Relaxed surfaces of Fe3Rh4 (C2/m)

Miller indices refer to the conventional cell with roughly a = 9.0 Å, b = 4.3 Å, c = 5.0 Å, beta = 95.8°. A slab's termination, or an adsorbate's site, needn't be the most stable one. Unless it was free, the lattice is the bulk crystal's, which may come from another functional.

A (010) slab (15 Fe and 20 Rh atoms, net moment 70 μB), relaxed in r2SCAN:
35
Lattice="4.9777 0 0 -1.0715 9.0329 0 0 0 22.7493" pbc="T T F"
Fe 2.728 1.273 7.175
Rh 0.527 2.472 7.153
Rh 3.379 6.561 7.153
Fe 1.179 7.76 7.175
Fe 0 0 7.251
Rh 3.125 3.837 7.283
Rh 0.781 5.196 7.283
Rh 3.907 2.017 9.242
Fe 1.659 3.258 9.236
Fe 2.247 5.775 9.236
Rh -0.001 7.016 9.242
Rh 1.347 0.706 9.28
Fe -0.536 4.516 9.324
Rh 2.56 8.327 9.28
Fe 0 0 11.375
Fe 2.776 1.25 11.375
Rh 0.542 2.505 11.375
Rh 3.082 3.795 11.375
Rh 0.824 5.238 11.375
Rh 3.364 6.528 11.375
Fe 1.13 7.783 11.375
Fe -0.536 4.516 13.425
Rh 1.347 0.706 13.469
Rh 3.907 2.017 13.507
Fe 1.659 3.258 13.513
Fe 2.247 5.775 13.513
Rh -0.001 7.016 13.507
Rh 2.56 8.327 13.469
Fe 0 0 15.498
Rh 3.125 3.837 15.466
Rh 0.781 5.196 15.466
Fe 2.728 1.273 15.574
Rh 0.527 2.472 15.596
Rh 3.379 6.561 15.596
Fe 1.179 7.76 15.574

A (40-1) slab (15 Fe and 20 Rh atoms, net moment 70.1 μB), relaxed in r2SCAN:
35
Lattice="4.2046 0 0 2.1023 10.4464 0 0 0 23.19" pbc="T T F"
Fe 2.102 1.538 7.208
Rh 2.102 4.618 7.254
Fe 4.205 6.021 7.26
Rh 2.102 7.485 7.343
Fe 4.205 8.988 7.289
Rh 4.205 0.013 7.414
Rh 4.205 2.946 7.418
Rh 2.102 0.105 9.305
Rh 2.102 2.976 9.369
Fe 4.205 4.503 9.413
Fe 4.205 7.505 9.366
Fe 4.205 1.468 9.477
Rh 2.102 6 9.499
Rh 2.102 8.866 9.595
Fe 4.205 3.027 11.493
Rh 4.205 6.059 11.461
Rh 4.205 8.939 11.545
Fe 0 0 11.595
Rh 2.102 1.507 11.645
Rh 2.102 4.388 11.729
Fe 2.102 7.42 11.697
Rh 4.205 1.581 13.595
Rh 4.205 4.447 13.691
Fe 2.102 8.978 13.713
Fe 2.102 2.941 13.824
Fe 2.102 5.943 13.777
Rh 4.205 7.47 13.821
Rh 4.205 10.342 13.885
Rh 4.205 2.961 15.847
Rh 2.102 7.501 15.772
Rh 2.102 10.434 15.776
Fe 2.102 1.459 15.901
Fe 2.102 4.425 15.93
Rh 4.205 5.828 15.936
Fe 4.205 8.909 15.982

A (311) slab (15 Fe and 20 Rh atoms, net moment 69.7 μB), relaxed in r2SCAN:
35
Lattice="6.5158 0 0 -2.8553 6.8603 0 0 0 22.8799" pbc="T T F"
Fe -0.026 0.11 7.202
Fe 3.044 3.973 7.2
Rh 1.38 5.873 7.238
Rh 2.372 0.968 7.283
Fe 4.741 2.03 7.298
Rh 0.595 2.999 7.315
Rh -1.206 5.091 7.254
Fe 0.365 1.478 9.314
Rh 2.591 2.691 9.299
Rh -1.325 3.404 9.327
Fe 0.903 4.584 9.304
Rh 3.331 5.448 9.279
Rh 4.43 0.623 9.367
Fe -0.814 6.441 9.352
Rh 2.459 1.005 11.422
Fe 4.686 2.166 11.449
Rh 0.616 3.034 11.38
Fe 2.984 4.05 11.44
Fe 1.282 5.933 11.431
Rh 6.364 0.233 11.458
Rh -1.164 5.065 11.5
Rh 4.393 0.616 13.512
Fe 0.266 1.658 13.528
Rh 2.637 2.651 13.601
Fe -1.451 3.515 13.576
Rh 0.777 4.695 13.553
Rh 3.377 5.408 13.581
Fe -0.912 6.621 13.566
Rh -0.064 0.271 15.597
Rh 4.588 2.226 15.642
Rh 0.658 3.008 15.626
Rh -1.143 5.1 15.565
Fe 1.227 6.069 15.582
Fe 2.334 1.129 15.678
Fe 2.924 4.126 15.68

A (11-2) slab (15 Fe and 20 Rh atoms, net moment 70.4 μB), relaxed in r2SCAN:
35
Lattice="5.0105 0 0 -0.9499 8.8884 0 0 0 23.0781" pbc="T T F"
Rh -0.461 4.46 7.221
Fe 2.681 8.272 7.233
Fe 1.773 3.207 7.308
Fe -0.073 6.937 7.347
Rh 1.365 0.616 7.359
Rh 3.982 1.873 7.404
Rh 2.225 5.777 7.4
Fe 0.406 2.546 9.337
Rh 1.329 7.661 9.287
Fe 2.605 1.259 9.445
Rh 3.144 3.787 9.399
Fe 3.54 6.352 9.431
Rh 3.902 8.884 9.423
Rh 0.705 5.033 9.532
Rh 4.039 1.938 11.41
Fe 1.232 0.628 11.539
Rh 1.617 3.178 11.544
Fe 2.161 5.715 11.474
Rh -0.103 6.966 11.534
Fe 4.363 4.429 11.605
Rh 2.486 8.206 11.668
Rh 0.809 5.11 13.546
Fe 2.985 3.792 13.647
Fe 3.92 8.884 13.633
Rh 2.622 1.26 13.656
Rh 3.38 6.357 13.679
Fe 1.108 7.598 13.741
Rh 0.185 2.482 13.791
Rh 1.099 0.639 15.719
Fe 1.587 3.207 15.731
Rh 4.299 4.366 15.678
Rh 2.542 8.271 15.674
Fe 3.844 1.871 15.845
Fe -0.259 6.937 15.77
Rh 1.975 5.684 15.857

A (001) slab (9 Fe and 12 Rh atoms, net moment 41.5 μB), relaxed in r2SCAN:
21
Lattice="4.2046 0 0 2.1023 4.5481 0 0 0 28.3403" pbc="T T F"
Fe 2.102 3.697 7.339
Rh 2.102 1.073 7.92
Rh 4.205 2.964 8.351
Fe 4.205 0.585 9.257
Rh 2.102 2.697 10.037
Rh 2.102 0.023 10.63
Fe 4.205 2.089 11.298
Fe 2.102 4.215 12.107
Rh 2.102 1.708 12.758
Rh 4.205 3.601 13.343
Fe 4.205 1.173 14.17
Rh 2.102 3.293 14.997
Rh 2.102 0.638 15.582
Fe 4.205 2.679 16.234
Fe 4.205 0.257 17.043
Rh 2.102 2.322 17.71
Rh 4.205 4.196 18.303
Fe 4.205 1.761 19.084
Rh 2.102 3.93 19.989
Rh 2.102 1.272 20.42
Fe 4.205 3.197 21.002

A (20-1) slab (9 Fe and 12 Rh atoms, net moment 42.7 μB), relaxed in r2SCAN:
21
Lattice="4.2046 0 0 2.1023 6.3347 0 0 0 24.1904" pbc="T T F"
Rh 2.102 4.141 7.197
Fe 4.205 2.778 7.56
Rh 2.102 1.42 8.166
Fe 4.205 0.014 8.522
Rh 4.205 4.943 8.945
Fe 2.102 3.532 9.591
Rh 4.205 2.165 9.951
Rh 2.102 0.674 10.743
Fe 2.102 5.668 10.998
Rh 4.205 4.288 11.606
Fe 2.102 2.844 12.095
Rh 4.205 1.401 12.584
Fe 2.102 0.02 13.193
Rh 2.102 5.015 13.448
Rh 4.205 3.524 14.239
Fe 2.102 2.157 14.6
Rh 4.205 0.745 15.245
Fe 4.205 5.675 15.668
Rh 2.102 4.269 16.024
Fe 4.205 2.911 16.63
Rh 2.102 1.547 16.993
